Computed properties of YRhZn (Cmcm)

This crystal was derived from YPdZn (Cmcm; itself a constructed crystal) by replacing Pd by Rh.

Method
We optimised the atoms and lattice with plane-wave r2SCAN, keeping the symmetry. For comparison we relaxed it with PBEsol.

Computing times, on virtual CPUs of a shared AMD EPYC server
Method | k-points | One run
r2SCAN | 9×9×7 | 60 s on 1 CPU
PBEsol | 9×9×7 | 42 s on 1 CPU
r2SCAN+SOC | 9×9×7 | 62 s on 2 CPUs
HSE06 | 7×7×6 | 47 s on 4 CPUs
HISS | 7×7×6 | 62 s on 4 CPUs
One run is the wall time to compute the 6-atom cell from scratch, at fixed geometry with those k-points, plus any analysis of its bands, orbitals and charges, which differs between methods.

The plasma energy is the unscreened one, from the bands' slopes on the Fermi surface, which was sampled on a fine grid of its own, and not on the k-mesh. It is not the plasmon's energy, which is shifted by transitions between bands. Among metals that have been measured, Drude fits to optical data mostly come within 10% of such values for simple and noble metals. They are up to about 40% lower for transition metals and their compounds, and lower still for strongly correlated ones. The mean over directions is a root mean square. The resistivity is only the part that phonons cause in a perfect, ordered crystal, by the Boltzmann equation with harmonic phonons and no thermal expansion. In tests, half of 74 compounds measured 1.1 to 2 times r2SCAN's value, or 1.2 to 2.1 times PBEsol's, in part from their defects. A quarter measured more, carbides often several times as much, and a few about a third less than was computed. The mean over directions is the inverse of the mean conductivity, and is near a polycrystal's value.

Structure
data_YRhZn
_symmetry_space_group_name_H-M 'Cmcm'
_symmetry_Int_Tables_number 63
_cell_length_a 4.118
_cell_length_b 9.806
_cell_length_c 5.572
_cell_angle_alpha 90
_cell_angle_beta 90
_cell_angle_gamma 90
loop_
_atom_site_label
_atom_site_fract_x
_atom_site_fract_y
_atom_site_fract_z
Zn1 0 0 0
Y1 0 0.7094 0.25
Rh1 0 0.4155 0.25

Properties
Method | Formation energy (eV/atom) | Volume per atom (Å³) | Resistivity from phonons at 300 K (mean over directions), in μΩ cm | Drude plasma energy (mean over directions), in eV
r2SCAN | −0.747 | 18.75 | 25.0 | 4.17
PBEsol | −0.681 | 18.27 | 22.2 | 4.03

It has no band gap in r2SCAN, and the states at the Fermi level are mainly Y d and Rh d. It has none in HSE06 or HISS either.

Stability
At 0 K, r2SCAN finds no imaginary vibration in a supercell of 108 atoms.